Relaxed crystal structures

GeBrF3 (Cmc21), relaxed in rev-vdW-DF2:
{"group": "Cmc2_1", "cell": {"a": 7.105, "b": 6.49, "c": 9.437}, "sites": [["Ge", "4a", 0, 0.0483, 0], ["Br", "4a", 0, 0.32, 0.147], ["F", "4a", 0, 0.1848, 0.5881], ["F", "8b", 0.1937, 0.0429, 0.8898]]}

GeH2F2 (Fmm2), relaxed in rev-vdW-DF2:
{"group": "Fmm2", "cell": {"a": 6.384, "b": 6.588, "c": 6.299}, "sites": [["Ge", "4a", 0, 0, 0], ["F", "8d", 0.2115, 0, 0.1849], ["H", "8c", 0, 0.211, 0.9045]]}

GeHF3 (R3m), relaxed in rev-vdW-DF2:
{"group": "R3m", "cell": {"a": 7.33, "c": 4.901}, "sites": [["Ge", "3a", 0, 0, 0], ["H", "3a", 0, 0, 0.3075], ["F", "9b", 0.122, 0.244, 0.8387]]}

GeCH3F3 (R3m), relaxed in rev-vdW-DF2:
{"group": "R3m", "cell": {"a": 8.001, "c": 5.612}, "sites": [["Ge", "3a", 0, 0, 0], ["C", "3a", 0, 0, 0.3407], ["F", "9b", 0.1126, 0.2252, 0.86], ["H", "9b", 0.9246, 0.8492, 0.3994]]}

Ge2HF7 (R3m), relaxed in rev-vdW-DF2:
{"group": "R3m", "cell": {"a": 7.484, "c": 10.144}, "sites": [["Ge", "3a", 0, 0, 0], ["F", "3a", 0, 0, 0.1675], ["F", "9b", 0.8778, 0.7556, 0.9347], ["Ge", "3a", 0, 0, 0.4949], ["H", "3a", 0, 0, 0.6438], ["F", "9b", 0.8787, 0.7574, 0.4231]]}

GeSiHF7 (R3m), relaxed in rev-vdW-DF2:
{"group": "R3m", "cell": {"a": 7.562, "c": 9.936}, "sites": [["Ge", "3a", 0, 0, 0], ["F", "3a", 0, 0, 0.1714], ["F", "9b", 0.8782, 0.7564, 0.9375], ["Si", "3a", 0, 0, 0.4896], ["H", "3a", 0, 0, 0.6368], ["F", "9b", 0.8868, 0.7736, 0.4305]]}

GeSiH2F6 (R3m), relaxed in rev-vdW-DF2:
{"group": "R3m", "cell": {"a": 7.464, "c": 9.763}, "sites": [["Ge", "3a", 0, 0, 0], ["H", "3a", 0, 0, 0.1547], ["F", "9b", 0.8791, 0.7582, 0.9235], ["Si", "3a", 0, 0, 0.4906], ["H", "3a", 0, 0, 0.6401], ["F", "9b", 0.8864, 0.7728, 0.426]]}

GeAsF7 (R3m), relaxed in rev-vdW-DF2:
{"group": "R3m", "cell": {"a": 7.423, "c": 10.433}, "sites": [["Ge", "3a", 0, 0, 0], ["F", "3a", 0, 0, 0.1628], ["F", "9b", 0.8765, 0.753, 0.9374], ["As", "3a", 0, 0, 0.5081], ["F", "9b", 0.8844, 0.7688, 0.4183]]}

GeAsF7 (R3m), relaxed in r2SCAN+rVV10:
{"group": "R3m", "cell": {"a": 7.199, "c": 9.911}, "sites": [["Ge", "3a", 0, 0, 0], ["F", "3a", 0, 0, 0.1698], ["F", "9b", 0.8744, 0.7488, 0.9323], ["As", "3a", 0, 0, 0.5125], ["F", "9b", 0.8823, 0.7646, 0.4176]]}

GeF4 (I-43m), relaxed in r2SCAN+rVV10:
{"group": "I-43m", "cell": {"a": 5.266}, "sites": [["Ge", "2a", 0, 0, 0], ["F", "8c", 0.1861, 0.1861, 0.1861]]}

GeAsF7 (P1), relaxed in rev-vdW-DF2:
{"group": "P1", "cell": {"a": 4.659, "b": 5.21, "c": 6.697, "alpha": 91.56, "beta": 93.51, "gamma": 110.83}, "sites": [["Ge", "1a", 0, 0, 0], ["As", "1a", 0.4992, 0.4755, 0.5092], ["F", "1a", 0.0357, 0.3207, 0.09], ["F", "1a", 0.3309, 0.1316, 0.4119], ["F", "1a", 0.344, 0.9519, 0.9972], ["F", "1a", 0.4284, 0.3893, 0.7586], ["F", "1a", 0.7777, 0.7553, 0.148], ["F", "1a", 0.833, 0.9481, 0.7594], ["F", "1a", 0.8747, 0.4652, 0.5313]]}
